Relaxed surfaces of FeSi (C2/m)

Miller indices refer to the conventional cell with roughly a = 11.2 Å, b = 3.7 Å, c = 4.7 Å, beta = 103.5°. A slab's termination, or an adsorbate's site, needn't be the most stable one. Unless it was free, the lattice is the bulk crystal's, which may come from another functional.

A (100) slab (8 Fe and 8 Si atoms, net moment 13.7 μB), relaxed in r2SCAN with the first 8 atoms held:
16
Lattice="3.7865 0 0 0 4.7178 0 0 0 23.7724" pbc="T T F"
Si 1.893 1.971 9.892
Fe 1.893 4.325 10.063
Fe 0 0.734 11.051
Si 0 3.089 11.222
Si 1.893 0.546 12.551
Fe 0 1.8 13.297
Fe 0 4.159 13.297
Si 1.893 3.055 14.044
Si 0 2.105 7.282
Fe 1.893 0.899 7.72
Fe 1.893 3.223 7.874
Si 0 4.465 8.433
Si 0 0.474 15.427
Fe 0 2.843 15.523
Fe 1.893 4.009 16.491
Si 1.893 1.657 16.599

A (401) slab (40 Fe and 40 Si atoms, net moment 71.3 μB), relaxed in r2SCAN:
80
Lattice="7.5729 0 0 1.8932 12.1952 0 0 0 24.7409" pbc="T T F"
Fe 1.89 11.981 7.151
Fe 5.677 7.913 7.606
Fe 7.567 2.075 8.003
Si 4.242 6.185 7.966
Si 7.11 6.196 7.985
Si 1.878 3.397 8.129
Fe 3.786 1.981 8.173
Si 5.694 3.418 8.17
Si 1.86 0.638 8.253
Si 5.71 0.636 8.265
Si 1.897 10.016 8.41
Si 5.684 10.01 8.352
Fe 1.895 6.156 8.455
Fe 3.597 8.366 8.816
Fe 7.768 8.38 8.81
Fe 3.771 4.185 9.045
Fe 7.59 4.221 9.056
Fe 5.678 12.044 9.366
Fe 1.896 12.108 9.612
Si 5.684 7.563 10.026
Si 3.783 10.477 10.015
Si 7.581 10.473 10.018
Si 5.689 4.935 10.336
Fe 3.749 6.252 10.283
Fe 7.607 6.265 10.302
Si 7.567 2.148 10.387
Si 1.89 7.672 10.375
Si 3.785 2.111 10.5
Si 1.877 4.812 10.5
Fe 1.942 0.535 10.868
Fe 5.632 0.52 10.871
Fe 3.834 8.393 11.346
Fe 7.524 8.395 11.352
Fe 7.527 4.122 11.693
Fe 3.82 4.164 11.673
Si 5.696 2.538 12.098
Si 1.85 2.559 12.105
Si 5.679 11.831 12.158
Si 1.894 11.881 12.18
Fe 3.783 10.535 12.367
Fe 7.577 10.537 12.374
Si 3.77 6.34 12.643
Si 7.616 6.319 12.636
Si 1.892 9.192 12.561
Si 5.68 9.242 12.583
Fe 1.94 4.756 13.048
Fe 5.646 4.713 13.068
Fe 1.942 0.483 13.389
Fe 5.632 0.485 13.395
Fe 7.524 8.343 13.873
Fe 3.834 8.357 13.87
Si 7.589 4.065 14.241
Si 5.681 6.766 14.241
Si 7.576 1.205 14.366
Fe 1.859 2.613 14.439
Si 3.778 3.943 14.405
Si 1.899 6.729 14.354
Fe 5.717 2.625 14.457
Si 3.782 1.314 14.715
Si 3.779 10.599 14.723
Si 7.576 10.595 14.725
Fe 1.89 8.965 15.129
Fe 5.682 9.029 15.375
Fe 1.877 4.656 15.685
Fe 5.695 4.693 15.696
Fe 1.698 0.498 15.931
Fe 5.869 0.511 15.925
Fe 7.571 2.722 16.286
Si 1.89 11.056 16.331
Si 5.675 11.063 16.389
Si 3.756 8.241 16.476
Si 7.606 8.239 16.488
Si 3.772 5.459 16.571
Si 7.588 5.481 16.612
Fe 5.68 6.896 16.568
Fe 1.899 6.802 16.737
Si 2.356 2.682 16.756
Si 5.224 2.693 16.775
Fe 3.789 0.965 17.135
Fe 1.896 9.091 17.59

A (010) slab (24 Fe and 24 Si atoms, net moment 42 μB), relaxed in r2SCAN:
48
Lattice="4.7178 0 0 1.8003 10.9611 0 0 0 23.6061" pbc="T T F"
Fe 2.359 0 7.017
Si 3.518 2.089 6.979
Si 1.865 4.525 7.042
Si 4.653 6.436 7.042
Si 3 8.872 6.979
Fe 0 0 7.082
Fe 1.159 2.22 7.111
Fe 5.359 8.741 7.111
Fe 3.259 5.481 8.799
Si 4.575 3.393 8.885
Fe 0.9 5.481 8.899
Si 1.943 7.568 8.885
Si 1.245 0.712 8.978
Fe 2.223 3.162 9.02
Fe 4.295 7.799 9.02
Si 5.273 10.249 8.978
Si 2.034 4.781 10.8
Si 4.484 6.18 10.8
Fe 0 0 10.892
Fe 2.359 0 10.89
Si 3.458 2.064 10.859
Fe 1.09 2.225 10.892
Fe 5.428 8.736 10.892
Si 3.06 8.897 10.859
Fe 2.169 3.256 12.714
Si 4.519 3.416 12.747
Fe 0.9 5.481 12.716
Fe 3.259 5.481 12.714
Si 1.999 7.545 12.747
Fe 4.349 7.705 12.714
Si 1.225 0.699 12.806
Si 5.293 10.262 12.806
Fe 1.036 2.319 14.587
Si 2.014 4.769 14.628
Si 4.504 6.192 14.628
Fe 5.482 8.643 14.587
Fe 2.359 0 14.707
Si 3.402 2.087 14.721
Si 3.116 8.874 14.721
Fe 0 0 14.808
Fe 2.1 3.26 16.495
Fe 3.259 5.481 16.524
Fe 4.418 7.701 16.495
Si 1.394 0.955 16.564
Si 4.458 3.391 16.627
Fe 0.9 5.481 16.589
Si 2.06 7.57 16.627
Si 5.124 10.006 16.564

A (31-2) slab (24 Fe and 24 Si atoms, net moment 43 μB), relaxed in r2SCAN:
48
Lattice="6.6515 0 0 2.1844 7.7235 0 0 0 24.1258" pbc="T T F"
Si 3.231 0.198 7.115
Si 5.141 3.117 7.072
Fe 5.537 0.788 7.186
Fe 7.516 3.817 7.229
Fe 3.271 4.615 7.239
Fe 5.678 5.49 7.438
Si 8.068 6.123 7.409
Si 1.216 1.414 7.504
Si 2.2 3.193 8.984
Si 4.011 6.167 8.987
Fe 6.472 7.024 9.083
Fe 2.185 7.717 9.121
Fe 4.416 3.882 9.165
Si 4.853 1.618 9.293
Si 6.658 4.518 9.428
Fe 2.385 0.734 9.472
Si 0.657 1.485 10.933
Si 7.786 6.319 10.858
Fe 3.189 2.389 10.953
Fe 5.566 3.091 11.103
Fe 3.349 6.959 11.101
Si 3.813 4.706 11.248
Fe 1.288 3.807 11.315
Si 5.59 7.567 11.349
Si 4.479 1.701 12.776
Fe 2.13 5.461 12.811
Si 6.257 4.562 12.878
Fe 6.72 2.309 13.025
Fe 4.504 6.177 13.022
Si 0.577 0.059 13.193
Fe 6.881 6.879 13.173
Si 2.283 2.949 13.268
Fe 5.501 0.81 14.654
Si 3.412 4.75 14.698
Si 5.216 7.65 14.833
Fe 1.233 1.551 15.005
Fe 3.598 2.244 15.043
Fe 5.654 5.386 14.961
Si 6.059 3.101 15.139
Si 7.87 6.075 15.142
Si 6.67 0.13 16.622
Si 2.002 3.145 16.717
Fe 4.392 3.777 16.688
Fe 2.349 0.756 16.94
Fe 6.799 4.653 16.887
Fe 2.553 5.451 16.897
Si 4.654 1.347 17.011
Si 4.928 6.151 17.053

A (510) slab (24 Fe and 24 Si atoms, net moment 43.5 μB), relaxed in r2SCAN:
48
Lattice="4.7178 0 0 -1.4588 10.9382 0 0 0 24.2308" pbc="T T F"
Si -0.29 3.345 7.116
Fe 0.868 1.292 7.251
Fe 3.226 1.29 7.35
Si 1.8 5.548 7.386
Fe -0.558 5.556 7.442
Fe 0.678 7.767 7.429
Si 3.031 7.675 7.472
Si 0.617 10.163 7.656
Si 2.981 10.804 8.859
Si 1.979 2.253 9.178
Fe 0.753 4.368 9.246
Fe 4.344 2.221 9.337
Si 3.107 4.509 9.33
Fe -0.578 8.824 9.252
Fe 1.775 8.789 9.265
Si 0.534 6.751 9.594
Si 3.036 7.504 10.862
Fe 0.741 1.079 11.12
Si 0.54 9.839 11.074
Si 3.094 1.191 11.246
Fe -0.574 5.502 11.174
Fe 1.789 5.496 11.175
Fe 2.898 9.89 11.189
Si 0.54 3.486 11.473
Si 3.061 4.221 12.758
Si 0.507 6.516 12.985
Fe -0.757 8.755 13.042
Fe 1.812 2.211 13.056
Fe 4.175 2.205 13.056
Fe 2.86 6.628 13.111
Si 1.602 8.806 13.157
Si 0.565 0.204 13.369
Si 3.067 0.956 14.637
Si 0.494 3.199 14.9
Fe 3.974 5.487 14.894
Fe 2.848 3.339 14.985
Fe 2.72 9.821 14.979
Fe 0.367 9.856 14.966
Si 1.621 5.454 15.052
Si -0.839 7.842 15.371
Si 1.525 8.483 16.575
Si 0.569 0.032 16.758
Si 1.801 2.159 16.844
Fe 4.159 2.151 16.789
Fe 1.463 10.878 16.802
Fe 0.375 6.417 16.88
Fe 2.733 6.415 16.979
Si 3.89 4.362 17.115

A (20-1) slab (12 Fe and 12 Si atoms, net moment 22.1 μB), relaxed in r2SCAN with the first 8 atoms held:
24
Lattice="3.7865 0 0 1.8932 6.3763 0 0 0 25.115" pbc="T T F"
Si 3.786 5.248 11.125
Fe 1.893 1.489 11.59
Fe 1.893 3.965 11.822
Fe 3.786 0.065 12.053
Si 3.786 2.682 12.519
Si 1.893 0.428 13.709
Fe 1.893 2.759 13.849
Si 1.893 5.09 13.99
Si 1.893 1.528 7.262
Fe 1.893 3.943 7.604
Fe 3.786 0.224 7.729
Fe 3.786 2.613 8.142
Si 3.786 5.231 8.071
Si 1.893 2.835 9.716
Fe 1.893 5.204 9.698
Si 3.786 1.202 9.994
Si 3.786 2.847 15.201
Fe 3.786 5.445 15.682
Fe 1.893 1.562 15.9
Fe 1.893 4.031 16.076
Si 3.786 0.315 16.511
Fe 1.893 0.252 17.896
Si 3.786 4.239 17.934
Si 1.893 2.704 18.041

A (31-1) slab (40 Fe and 40 Si atoms, net moment 70.7 μB), relaxed in r2SCAN:
80
Lattice="6.6515 0 0 -2.4677 11.8444 0 0 0 26.567" pbc="T T F"
Fe 0.014 0.419 7.392
Fe 4.366 0.319 7.906
Si 5.537 2.445 7.867
Si 2.333 3.863 7.891
Si 0.982 9.95 7.9
Fe 2.761 6.148 7.957
Si 4.355 8.141 8.023
Fe 0.138 4.389 8.104
Fe -1.266 10.243 8.141
Si 0.405 6.588 8.452
Si 2.049 0.475 8.58
Si 4.517 4.668 8.71
Si 3.174 10.458 8.768
Fe 3.478 2.265 8.989
Fe 2.128 8.195 8.987
Fe 0.975 2.517 9.365
Fe -0.28 8.533 9.464
Si 4.467 0.584 10.282
Fe 5.352 3.006 10.256
Si 3.26 6.526 10.256
Fe 4.06 8.931 10.3
Si 0.417 4.652 10.429
Si -0.918 10.633 10.478
Fe 0.96 6.898 10.747
Fe 2.193 0.989 10.817
Si 2.765 3.215 11.016
Si 1.496 9.173 11.023
Si -0.009 1.375 11.344
Si -1.269 7.313 11.342
Fe 4.542 4.91 11.404
Fe 3.267 10.846 11.464
Fe 2.149 5.257 12.004
Fe 0.883 11.189 12.047
Fe -0.217 5.663 12.636
Si 5.567 3.243 12.741
Si 4.343 9.179 12.739
Fe -1.476 11.58 12.705
Si 2.721 1.417 13.031
Si 1.538 7.302 13.002
Fe 3.311 3.653 13.283
Fe 2.077 9.575 13.283
Si 3.901 5.888 13.536
Si 5.085 0.004 13.565
Si 1.056 4.062 13.825
Si -0.188 9.97 13.828
Fe 0.188 1.642 13.931
Fe -1.021 7.569 13.862
Fe 3.272 7.961 14.52
Fe 4.474 2.048 14.563
Fe 0.888 8.304 15.103
Fe 2.08 2.395 15.163
Si -0.02 5.931 15.222
Si -1.228 11.836 15.225
Si 2.659 9.977 15.544
Si 3.858 4.091 15.551
Fe 5.663 0.407 15.82
Fe 4.429 6.316 15.75
Si -0.446 2.653 16.138
Si -1.579 8.517 16.089
Si 3.362 0.779 16.311
Fe 1.271 4.299 16.311
Si 2.156 6.721 16.285
Fe 0.095 10.219 16.267
Fe 4.435 10.616 17.103
Fe 5.648 4.788 17.202
Fe 3.144 5.04 17.578
Fe 2.027 10.954 17.58
Si 0.981 8.691 17.799
Si 2.106 2.637 17.857
Si 4.573 6.831 17.987
Si 6.218 0.718 18.115
Fe -1.231 8.907 18.426
Fe -0.167 2.917 18.463
Si -0.2 11.008 18.544
Fe 3.862 1.157 18.61
Si 4.29 3.443 18.676
Si 1.086 4.861 18.7
Fe 2.256 6.987 18.661
Si 3.173 9.199 18.667
Fe -0.043 6.886 19.175
